Relaxed structures from a DFT study of these cases:
- an O vacancy with added Se near the interface of amorphous Al2O3 on amorphous InGaZnO4
- an O vacancy near the interface of amorphous Al2O3 on amorphous InGaZnO4

They can include metastable forms and reference structures, such as a clean host or a free molecule. Learned potentials proposed many of the starting structures, and made any amorphous part.

A periodic cell (Al52Ga20In20O157SeZn20, charge +3, net moment 1 μB), relaxed in r2SCAN:
270
Lattice="11 0 0 0 11 0 0 0 25.6374" pbc="T T T"
Ga 8.256 3.719 0.078
O 7.574 9.45 0.236
O 0.3 9.973 0.23
In 2.57 3.986 0.489
O 5.716 7.168 0.637
Zn 3.497 0.612 0.735
Zn 6.84 0.123 0.819
O 9.008 5.234 1.101
Ga 5.691 5.293 1.08
In 3.615 7.538 1.111
In 9.428 9.156 1.072
O 5.81 3.229 1.166
In 0.029 6.206 1.245
O 1.448 7.786 1.172
O 3.845 5.401 1.348
Zn 0.049 2.979 1.603
O 9.081 3.049 1.632
O 0.237 1.056 1.686
O 3.017 2.25 1.705
O 3.318 9.936 1.714
Zn 1.452 9.702 1.829
O 0.92 4.546 2.237
O 8.715 10.683 2.429
O 5.776 0.335 2.462
O 9.636 7.543 2.533
Ga 5.808 2.181 2.6
O 6.417 5.599 2.849
Zn 8.426 5.869 2.973
Ga 10.301 0.356 3.083
O 4.325 7.768 3.105
Ga 2.87 2.117 3.512
O 0.336 9.782 3.452
Zn 8.892 2.972 3.594
In 4.237 9.963 3.589
O 1.067 6.779 3.735
O 7.202 2.169 3.797
O 4.627 2.773 3.916
Zn 4.985 4.794 3.973
Ga 1.337 4.936 4.03
Ga 10.71 8.005 3.976
In 7.349 10.982 4.163
O 1.596 3.078 4.343
O 9.407 4.669 4.251
Zn 2.902 7.174 4.298
In 6.057 7.41 4.3
O 2.921 0.523 4.452
O 10.079 1.539 4.465
O 3.214 5.247 4.62
O 5.985 9.472 4.577
O 7.956 6.999 4.993
Zn 1.492 10.172 5.006
O 2.945 8.925 5.11
O 8.78 10.123 5.441
Ga 5.817 2.564 5.5
O 6.241 4.371 5.5
Zn 0.207 2.959 5.686
O 10.686 8.21 5.768
O 6.656 1.017 5.946
O 0.884 4.969 5.98
In 8.346 5.105 5.963
O 5.048 6.929 6.109
In 9.76 0.602 6.472
In 2.83 4.194 6.498
Zn 2.896 1.008 6.595
O 4.251 2.496 6.598
In 8.695 8.333 6.598
O 0.767 10.814 6.67
Zn 0.334 6.63 6.758
In 3.919 8.44 6.916
O 9.813 2.674 7.039
O 1.627 2.504 7.105
Zn 5.73 5.512 7.313
O 4.16 10.582 7.296
O 9.436 6.408 7.382
O 1.806 7.796 7.551
In 6.401 10.926 7.664
O 7.488 4.492 7.772
O 7.059 8.916 7.784
Ga 0.817 9.375 7.828
O 4.126 4.631 8.095
O 8.461 0.496 8.151
In 8.152 2.638 8.52
Ga 4.498 2.774 8.523
O 6.153 1.934 8.613
O 10.116 9.143 8.564
In 0.331 3.02 8.731
Zn 8.584 5.585 8.997
O 4.232 8.486 9.021
O 6.018 6.241 9.198
Ga 3.906 10.415 9.191
O 1.991 9.864 9.253
O 3.442 1.338 9.389
Zn 2.362 7.812 9.535
O 10.909 1.18 9.591
O 9.54 3.899 9.608
In 6.335 8.259 9.636
O 1.968 3.822 9.742
O 5.736 10.485 9.825
Ga 10.012 7.979 10.042
In 9.308 10.991 10.009
Zn 1.566 0.479 10.127
O 0.557 7.041 10.132
Ga 4.767 5.305 10.155
O 8.385 7.099 10.229
O 4.727 3.452 10.361
Zn 6.143 1.406 10.555
O 8.102 1.644 10.62
O 3.264 6.423 10.647
Ga 3.056 2.724 10.961
In 1.368 5.387 11.066
O 9.771 9.403 11.271
O 2.12 1.283 11.725
In 9.385 2.949 11.665
O 0.286 3.662 11.796
O 3.362 9.296 11.801
O 5.486 5.923 11.906
Zn 7.557 6.289 11.904
Ga 4.286 7.515 11.9
O 5.935 8.507 11.915
O 5.174 1.188 12.194
Zn 5.019 10.298 12.258
O 2.914 3.903 12.426
O 8.254 4.546 12.494
O 10.07 1.181 12.804
Ga 9.798 8.848 13.041
Ga 0.9 1.076 13.069
Al 1.3 3.841 13.215
O 8.279 7.691 13.202
O 0.56 8.164 13.247
Zn 4.251 5.022 13.281
O 1.241 5.595 13.254
Ga 2.29 9.05 13.304
O 3.446 7.29 13.49
Ga 5.77 1.94 13.714
O 5.613 3.767 13.822
Ga 6.679 8.423 13.769
Al 7.353 4.04 13.909
O 7.636 2.251 13.973
O 1.414 10.598 13.966
O 6.208 10.174 14.061
O 1.226 2.45 14.24
Al 0.713 6.793 14.395
O 9.458 9.865 14.521
Se 10.073 4.331 14.61
In 9.156 0.973 14.755
O 7.356 5.441 15.024
O 3.064 9.165 15.091
Al 3.66 7.479 15.315
O 5.773 7.574 15.252
O 5.18 1.385 15.405
O 4.152 5.659 15.353
O 10.287 7.183 15.382
O 1.951 6.663 15.623
Al 1.885 10.335 15.722
Al 6.088 10.866 15.687
Al 8.796 6.267 15.84
O 2.919 3.397 15.907
Al 5.806 5.694 15.912
Al 9.848 8.843 15.931
Al 1.237 2.444 16.056
O 0.285 4.155 16.124
Al 2.614 5.097 16.132
O 7.738 0.217 16.243
O 2.105 0.941 16.343
O 10.38 1.822 16.311
O 8.275 8.021 16.337
O 0.386 9.591 16.44
Al 4.476 2.704 16.451
O 5.669 4.028 16.769
O 5.51 9.65 16.811
Al 9.652 3.384 16.939
Al 6.608 8.161 16.943
O 8.831 5.043 17.195
O 7.963 2.708 17.317
O 3.863 7.594 17.282
O 6.537 6.327 17.456
Al 7.191 4.269 17.665
O 2.669 10.078 17.689
Al 7.83 1.031 17.817
O 2.422 5.19 17.87
Al 4.155 9.233 17.854
O 4.169 1.874 17.963
O 1.376 2.548 18.072
Al 2.528 0.967 18.174
Al 0.899 9.501 18.158
Al 2.698 6.84 18.402
O 1.307 7.849 18.598
O 6.4 0.455 18.685
O 10.159 3.381 18.677
Al 1.137 4.254 18.737
O 6.822 8.482 18.72
O 10.173 9.018 18.724
O 9.288 0.734 18.787
O 0.845 0.162 18.896
Al 10.838 1.724 18.875
O 0.04 5.62 18.998
Al 7.184 6.755 19.171
O 7.431 4.632 19.386
Al 9.374 4.958 19.39
O 8.902 6.735 19.436
Al 10.644 7.348 19.359
Al 5.011 1.413 19.495
O 4.549 9.255 19.635
Al 9.442 10.24 19.74
Al 6.364 9.899 19.828
O 3.287 0.753 19.929
O 3.466 6.679 19.977
O 5.884 2.734 20.447
O 1.93 4.171 20.368
O 5.94 6.335 20.368
O 0.456 1.866 20.575
O 7.952 10.181 20.588
Al 0.978 0.13 20.803
Al 6.101 4.567 20.789
Al 4.846 7.7 20.773
O 5.528 0.265 20.948
O 2.005 9.658 20.862
Al 3.715 10.312 21.026
O 9.702 4.653 21.131
Al 2.967 5.426 21.104
O 0.079 7.386 21.074
O 10.411 10.369 21.158
Al 1.351 2.967 21.549
O 6.216 8.706 21.471
O 4.383 4.52 21.678
Al 6.491 1.607 21.761
Al 1.628 8.108 21.814
Al 0.095 5.725 21.928
O 3.641 8.307 22.006
O 8.171 2.158 22.229
O 1.893 6.283 22.186
Al 7.595 9.515 22.181
O 7.132 4.739 22.306
Al 8.716 3.898 22.376
O 2.735 2.369 22.501
O 1.02 0.371 22.615
O 0.59 4.017 22.675
O 3.854 10.863 22.84
Al 4.146 3.307 22.943
Al 10.605 10.179 22.927
O 9.069 9.011 23.032
O 7.06 0.032 23.14
O 5.579 2.268 23.161
O 0.751 8.79 23.323
Al 2.478 0.82 23.365
O 10.124 5.975 23.373
O 5.051 6.465 23.546
Al 4.164 7.931 23.639
Al 6.58 5.737 23.676
Al 8.396 1.262 23.791
Al 5.341 10.815 23.806
Al 9.367 7.437 23.854
O 9.243 3.658 24.104
O 9.918 0.444 24.181
O 7.638 7.095 24.198
O 5.416 9.102 24.248
Al 0 4.167 24.302
O 4.058 3.444 24.702
O 2.877 8.107 24.803
O 2.112 0.668 25.033
Al 5.676 2.592 25.064
O 6.659 4.604 25.079
Al 1.079 8.418 25.058
O 7.498 1.926 25.198
Al 6.601 8.173 25.184
O 5.192 0.768 25.314
O 0.429 2.687 25.294
O 1.042 5.217 25.285
O 10.266 7.705 25.368
Al 0.364 0.841 25.461

A periodic cell (Al52Ga20In20O157SeZn20, charge +4), relaxed in r2SCAN:
270
Lattice="11 0 0 0 11 0 0 0 25.6374" pbc="T T T"
O 0.236 9.913 0.22
Ga 8.265 3.704 0.302
O 7.537 9.459 0.261
In 2.553 3.96 0.505
O 5.621 7.157 0.574
Zn 6.933 0.235 0.719
Zn 3.53 0.552 0.703
Ga 5.684 5.299 1.032
O 8.947 5.295 1.031
In 9.389 9.089 1.05
In 10.919 6.135 1.133
In 3.541 7.498 1.106
O 1.371 7.72 1.145
O 5.877 3.246 1.175
O 3.837 5.358 1.397
O 9.087 2.642 1.605
Zn 10.988 2.914 1.645
O 0.409 0.98 1.739
O 3.108 2.213 1.671
O 3.301 9.879 1.688
Zn 1.432 9.671 1.792
O 0.924 4.51 2.175
O 5.8 0.298 2.408
O 8.743 10.62 2.445
O 9.633 7.518 2.51
Ga 5.765 2.135 2.558
O 6.423 5.621 2.806
Zn 8.45 5.794 2.875
Ga 10.316 0.344 3.045
O 4.341 7.747 3.076
O 0.346 9.755 3.425
Ga 2.854 2.074 3.452
Zn 8.852 2.921 3.486
In 4.262 9.942 3.529
O 1.102 6.772 3.745
O 7.147 2.153 3.797
Zn 4.974 4.762 3.831
O 4.604 2.756 3.895
Ga 10.731 7.99 3.912
Ga 1.364 4.939 3.951
In 7.355 10.957 4.115
O 9.448 4.591 4.193
In 6.103 7.389 4.222
O 1.648 3.093 4.324
Zn 2.931 7.172 4.273
O 2.935 0.509 4.43
O 10.1 1.511 4.453
O 3.255 5.249 4.586
O 5.991 9.446 4.559
O 7.98 6.967 4.977
Zn 1.485 10.14 4.959
O 2.967 8.926 5.074
Ga 5.852 2.541 5.406
O 6.3 4.341 5.402
O 8.738 10.14 5.482
Zn 0.159 2.989 5.565
O 10.727 8.267 5.706
O 6.65 1.002 5.923
O 0.913 4.982 5.938
In 8.449 5.082 5.912
O 5.107 6.944 6.078
In 9.78 0.614 6.445
In 2.832 4.156 6.388
Zn 2.904 1.02 6.485
In 8.726 8.309 6.526
O 4.286 2.548 6.604
Zn 0.439 6.698 6.642
O 0.825 10.867 6.625
In 3.989 8.488 6.832
O 1.632 2.513 7.036
O 9.772 2.732 6.958
Zn 5.781 5.404 7.008
O 4.183 10.626 7.241
O 9.555 6.412 7.276
O 1.852 7.86 7.548
In 6.503 10.931 7.624
O 7.094 8.896 7.739
O 7.468 4.651 7.762
Ga 0.914 9.47 7.81
O 4.223 4.725 8.05
O 8.516 0.564 8.163
In 8.162 2.733 8.512
Ga 4.539 2.759 8.501
O 6.2 1.999 8.634
In 0.301 3.007 8.602
O 10.236 9.263 8.563
Zn 8.772 5.642 8.901
O 4.284 8.467 8.941
Ga 3.961 10.46 9.104
O 2.092 9.929 9.271
O 3.493 1.39 9.415
O 0.029 1.179 9.508
O 9.609 3.959 9.52
Zn 2.444 7.883 9.512
In 6.348 8.323 9.586
O 1.96 3.807 9.663
O 5.775 10.525 9.698
Ga 4.63 5.336 9.811
O 6.177 6.25 9.919
In 9.41 0.075 10.021
O 8.559 7.249 9.998
Ga 10.156 8.117 10.011
Zn 1.669 0.556 10.149
O 0.695 7.159 10.221
O 4.68 3.565 10.367
Zn 6.21 1.334 10.544
O 8.148 1.693 10.588
O 3.357 6.428 10.67
Ga 3.075 2.816 10.929
In 1.288 5.338 10.851
O 9.916 9.471 11.3
Zn 7.621 6.43 11.49
O 5.829 8.571 11.731
O 2.115 1.47 11.767
O 0.101 3.856 11.821
In 9.18 2.938 11.908
Ga 4.237 7.598 11.899
O 3.288 9.309 11.894
O 5.25 1.2 12.191
O 8.135 4.709 12.298
O 2.701 4.248 12.351
Zn 4.995 10.324 12.376
O 10.11 1.135 12.726
O 5.88 6.307 12.851
Ga 9.747 8.817 13.033
Ga 0.898 1.031 13.08
Al 1.22 3.782 13.143
O 8.266 7.696 13.056
Ga 2.197 8.987 13.341
Al 6.851 4.898 13.448
Zn 4.084 5.18 13.384
O 0.512 8.033 13.37
O 3.345 7.159 13.468
Ga 6.534 8.104 13.646
Ga 5.954 2.055 13.651
O 7.792 2.216 13.698
O 5.494 3.82 13.652
O 0.533 5.286 13.92
O 6.107 9.928 14.026
O 1.388 10.567 13.978
O 1.149 2.464 14.22
O 9.483 9.81 14.534
Se 10.081 4.467 14.627
In 9.067 0.871 14.662
Al 0.621 6.904 14.723
O 7.314 5.524 15.028
O 2.992 9.091 15.089
O 5.234 1.396 15.298
O 4.144 5.622 15.398
Al 3.69 7.465 15.368
O 5.652 7.549 15.35
Al 6.022 10.784 15.576
O 1.988 6.615 15.705
O 10.191 7.153 15.668
Al 1.855 10.303 15.757
O 2.85 3.367 15.907
Al 1.14 2.42 16.049
Al 5.785 5.681 15.984
Al 8.608 6.327 16.039
Al 9.746 8.883 16.041
O 0.045 4.099 16.121
O 7.671 0.115 16.172
O 10.258 1.799 16.172
Al 2.683 5.062 16.22
O 2.032 0.934 16.335
O 8.148 8.098 16.35
Al 4.442 2.628 16.411
O 0.356 9.556 16.446
O 5.601 3.995 16.769
O 5.41 9.679 16.798
Al 9.515 3.206 17.027
Al 6.487 8.191 16.959
O 8.708 4.857 17.091
O 7.831 2.558 17.309
O 3.866 7.58 17.342
O 6.58 6.314 17.449
Al 7.105 4.115 17.702
O 2.617 10.055 17.657
Al 7.75 0.88 17.784
O 4.126 1.824 17.936
O 2.478 5.156 17.939
Al 4.115 9.241 17.898
O 1.259 2.558 18.046
Al 2.476 0.946 18.18
Al 0.869 9.461 18.175
Al 2.71 6.826 18.467
O 1.278 7.788 18.56
O 6.332 0.379 18.673
O 9.25 0.619 18.713
O 9.962 3.242 18.724
O 6.746 8.459 18.726
O 10.135 8.952 18.683
Al 1.188 4.234 18.783
O 0.807 0.146 18.879
Al 10.756 1.671 18.948
O 10.987 5.511 18.869
Al 7.141 6.729 19.169
O 8.878 6.659 19.311
Al 10.623 7.255 19.294
O 7.392 4.582 19.379
Al 9.326 4.869 19.376
Al 4.984 1.381 19.515
O 4.491 9.224 19.657
Al 9.4 10.16 19.732
O 3.225 0.739 19.919
Al 6.304 9.87 19.86
O 3.407 6.665 20.059
O 5.894 6.295 20.348
O 1.888 4.161 20.425
O 5.874 2.694 20.456
O 0.438 1.839 20.584
O 7.913 10.147 20.573
Al 0.962 0.094 20.796
Al 6.079 4.524 20.818
Al 4.823 7.663 20.838
O 1.961 9.614 20.805
O 5.475 0.244 20.927
O 0.06 7.313 21.01
Al 3.681 10.286 21.036
O 9.728 4.622 21.067
O 10.384 10.347 21.133
Al 2.927 5.411 21.192
O 6.186 8.684 21.474
Al 1.3 2.936 21.588
O 4.348 4.483 21.688
Al 6.532 1.569 21.821
Al 1.586 8.088 21.801
Al 0.024 5.701 21.938
O 3.583 8.326 22.017
O 8.187 2.283 22.249
O 1.812 6.255 22.249
Al 7.539 9.556 22.2
O 7.118 4.801 22.31
Al 8.764 4.102 22.456
O 1.005 0.345 22.589
O 2.676 2.373 22.56
O 0.488 3.977 22.698
O 3.825 10.867 22.819
Al 10.555 10.185 22.924
O 6.967 0.066 23.044
Al 4.119 3.287 22.966
O 9.021 9.03 23.029
O 5.563 2.293 23.158
O 9.766 5.878 23.201
O 0.704 8.775 23.282
Al 2.448 0.784 23.371
O 4.978 6.477 23.447
Al 4.119 7.953 23.65
Al 6.51 5.762 23.683
Al 9.242 7.418 23.811
Al 5.322 10.848 23.787
Al 8.637 1.645 23.866
O 9.963 0.503 24.193
O 9.276 3.473 24.19
O 7.528 7.147 24.192
O 5.354 9.132 24.258
Al 0.046 3.946 24.366
O 4.051 3.469 24.719
O 2.815 8.074 24.796
O 2.117 0.527 25.029
Al 5.701 2.632 25.043
Al 1.02 8.375 25.023
O 6.643 4.593 25.055
O 7.476 1.929 25.201
O 0.988 5.157 25.215
Al 6.535 8.221 25.204
O 5.182 0.802 25.293
O 10.235 7.654 25.264
O 0.559 2.585 25.356
Al 0.402 0.755 25.512

A periodic cell (Al52Ga20In20O157SeZn20), relaxed in r2SCAN:
270
Lattice="11 0 0 0 11 0 0 0 25.6374" pbc="T T T"
Ga 8.31 3.74 0.333
O 7.604 9.482 0.279
O 0.313 9.929 0.269
In 2.592 3.963 0.496
Zn 6.944 0.25 0.707
Zn 3.577 0.559 0.704
O 5.726 7.18 0.658
Ga 5.719 5.301 1.092
O 8.983 5.327 1.089
In 3.608 7.52 1.109
In 9.448 9.113 1.105
O 5.887 3.242 1.196
In 10.966 6.153 1.18
O 1.425 7.726 1.163
O 3.864 5.389 1.341
O 3.117 2.231 1.647
O 9.096 2.667 1.643
O 3.385 9.823 1.61
Zn 0.003 2.908 1.67
O 0.427 0.985 1.776
Zn 1.51 9.661 1.854
O 0.936 4.497 2.202
O 5.844 0.31 2.371
Ga 5.838 2.135 2.599
O 9.684 7.535 2.56
O 8.836 10.589 2.555
O 6.429 5.575 2.878
Zn 8.476 5.804 2.946
Ga 10.407 0.328 3.147
O 4.359 7.721 3.107
Ga 2.886 2.063 3.441
Zn 8.89 2.873 3.549
O 0.441 9.739 3.501
In 4.347 9.916 3.486
O 1.12 6.74 3.741
O 7.184 2.105 3.864
O 4.632 2.722 3.905
Zn 5.012 4.733 3.988
Ga 1.368 4.892 3.986
Ga 10.79 7.987 3.98
O 2.977 0.402 4.16
In 7.457 10.966 4.238
O 9.366 4.571 4.264
Zn 2.938 7.148 4.31
In 6.1 7.362 4.294
O 1.656 3.025 4.352
O 10.111 1.476 4.549
O 6.093 9.43 4.486
O 3.232 5.209 4.601
O 7.976 6.945 5.034
Zn 1.658 10.233 4.992
O 3.027 8.889 5.117
Ga 5.745 2.462 5.523
O 6.197 4.271 5.543
Zn 0.126 2.915 5.633
O 8.805 10.149 5.644
O 10.709 8.157 5.777
O 0.846 4.9 5.901
O 6.645 0.967 6.024
In 8.299 5.024 5.967
O 5.093 6.858 6.111
In 2.79 4.083 6.409
O 4.15 2.379 6.594
In 8.712 8.281 6.64
Zn 0.31 6.537 6.719
O 0.902 10.783 6.691
In 9.824 0.548 6.751
In 3.966 8.363 6.915
Zn 2.747 0.952 7.046
O 1.494 2.53 7.135
O 9.71 2.663 7.065
O 4.203 10.465 7.311
Zn 5.667 5.43 7.355
O 9.431 6.312 7.377
O 1.831 7.668 7.523
Ga 0.833 9.243 7.734
In 6.413 10.886 7.749
O 7.424 4.486 7.805
O 6.997 8.85 7.783
O 4.029 4.554 8.064
O 8.422 0.464 8.384
O 10.116 9.022 8.386
In 8.055 2.624 8.55
Ga 4.38 2.737 8.546
O 6.042 1.929 8.679
In 0.233 3.085 8.744
Zn 8.53 5.589 9.006
O 4.195 8.384 9.047
O 3.283 1.211 9.117
O 1.943 9.771 9.24
Ga 3.87 10.291 9.189
O 10.897 1.099 9.326
O 5.904 6.154 9.272
Zn 2.273 7.724 9.508
O 9.474 3.928 9.619
In 6.283 8.197 9.632
O 1.825 3.912 9.797
O 5.647 10.448 9.908
Zn 1.555 0.493 9.997
Ga 9.922 8.043 9.953
Ga 4.629 5.278 10.241
O 0.426 7.046 10.164
O 8.284 7.167 10.156
In 9.349 0.27 10.404
O 4.487 3.411 10.416
Zn 6.027 1.436 10.617
O 7.957 1.812 10.667
O 3.101 6.399 10.682
Ga 2.806 2.909 11.103
In 1.19 5.438 11.204
O 9.733 9.408 11.228
O 2.035 1.326 11.627
In 9.189 3.166 11.711
O 0.177 3.604 11.807
O 3.309 9.268 11.82
Zn 7.38 6.423 11.861
Ga 4.156 7.486 11.939
O 5.864 8.429 11.94
O 5.264 5.902 11.969
O 4.923 1.18 12.16
O 7.765 4.601 12.166
Zn 4.989 10.274 12.213
O 10.059 1.032 12.472
O 2.63 4.068 12.568
Ga 0.858 1.091 13.026
Ga 9.76 8.879 13.01
O 8.231 7.766 13.157
O 0.506 8.214 13.332
Ga 2.244 9.054 13.333
Al 0.952 3.862 13.376
Zn 4.094 5.034 13.436
O 0.722 5.586 13.362
O 3.259 7.244 13.514
Ga 5.573 1.983 13.639
O 7.407 2.151 13.584
Al 7.288 4.076 13.792
Ga 6.625 8.439 13.782
O 5.513 3.806 13.91
O 1.454 10.656 13.945
O 6.19 10.201 14.02
O 1.171 2.403 14.287
Se 9.592 3.659 14.476
Al 0.623 6.853 14.507
O 9.472 9.96 14.47
In 9.013 1.081 14.564
O 7.312 5.544 14.927
O 3.059 9.174 15.089
O 5.701 7.619 15.234
O 5.176 1.411 15.375
O 4.085 5.691 15.431
O 10.137 7.156 15.393
Al 3.59 7.471 15.362
Al 6.1 10.923 15.641
O 1.893 6.694 15.687
Al 1.925 10.393 15.712
O 3.038 3.406 15.872
Al 5.779 5.692 15.887
Al 8.592 6.403 15.929
Al 9.829 8.918 15.889
O 7.757 0.315 16.158
Al 1.381 2.483 16.158
Al 2.434 5.042 16.226
O 2.256 0.967 16.343
O 8.203 8.204 16.284
Al 4.558 2.744 16.447
O 0.416 9.59 16.388
O 0.731 4.23 16.496
O 10.662 1.852 16.679
O 5.772 4.054 16.756
O 5.516 9.733 16.794
Al 9.903 3.507 16.872
Al 6.545 8.225 16.927
O 8.897 5.089 17.112
O 8.118 2.731 17.305
O 6.652 6.395 17.35
O 3.927 7.649 17.31
Al 7.312 4.236 17.621
O 2.704 10.101 17.679
Al 7.923 1.067 17.776
Al 4.19 9.291 17.873
O 4.32 1.899 17.958
O 2.619 5.227 17.967
Al 0.941 9.529 18.12
Al 2.643 1.012 18.198
O 1.613 2.533 18.203
Al 2.772 6.882 18.44
Al 1.157 4.292 18.586
O 1.386 7.91 18.611
O 6.503 0.472 18.659
Al 10.917 1.736 18.66
O 10.289 3.47 18.659
O 6.795 8.492 18.702
O 10.212 9.042 18.68
O 9.335 0.736 18.77
O 0.89 0.15 18.883
O 0.096 5.719 18.893
Al 7.22 6.762 19.136
O 7.483 4.704 19.325
Al 9.467 5.012 19.324
Al 10.702 7.394 19.332
O 8.942 6.787 19.388
Al 5.14 1.458 19.497
O 4.583 9.3 19.651
Al 9.495 10.265 19.719
Al 6.41 9.935 19.815
O 3.387 0.802 19.909
O 3.478 6.753 20.045
O 5.966 6.36 20.336
O 1.845 4.274 20.377
O 0.455 1.868 20.508
O 6.008 2.767 20.47
O 8.005 10.151 20.56
Al 0.977 0.164 20.772
Al 6.167 4.596 20.791
Al 4.883 7.733 20.801
O 5.608 0.311 20.916
O 2.062 9.721 20.889
O 9.783 4.7 21.038
Al 3.768 10.392 21.003
Al 2.957 5.451 21.106
O 0.136 7.415 21.058
O 10.444 10.353 21.157
Al 1.31 2.993 21.481
O 6.242 8.732 21.494
O 4.399 4.544 21.644
Al 6.619 1.63 21.834
Al 1.679 8.149 21.819
Al 0.107 5.745 21.896
O 3.66 8.316 22.042
O 1.885 6.284 22.239
Al 7.613 9.592 22.183
O 8.275 2.323 22.279
O 7.196 4.846 22.316
Al 8.861 4.159 22.442
O 2.713 2.434 22.498
O 1.024 0.426 22.594
O 0.502 3.973 22.683
O 3.893 10.931 22.801
Al 4.163 3.341 22.922
Al 10.626 10.224 22.933
O 7.026 0.092 23.054
O 5.629 2.37 23.146
O 9.078 9.062 23.052
O 9.847 5.917 23.19
Al 2.492 0.851 23.337
O 0.778 8.829 23.32
O 5.047 6.459 23.574
Al 6.591 5.764 23.718
Al 4.18 7.936 23.665
Al 9.314 7.449 23.818
Al 5.378 10.844 23.775
Al 8.708 1.692 23.898
O 10.014 0.525 24.236
O 9.325 3.522 24.225
O 7.605 7.155 24.224
O 5.405 9.136 24.286
Al 0.104 3.959 24.361
O 4.082 3.481 24.691
O 2.867 8.066 24.801
O 2.172 0.567 25.006
Al 5.737 2.659 25.038
O 6.702 4.6 25.096
Al 1.078 8.397 25.052
O 7.52 1.952 25.212
O 1.02 5.168 25.237
Al 6.601 8.227 25.232
O 5.221 0.823 25.262
O 10.287 7.681 25.29
O 0.593 2.6 25.38
Al 0.464 0.766 25.536
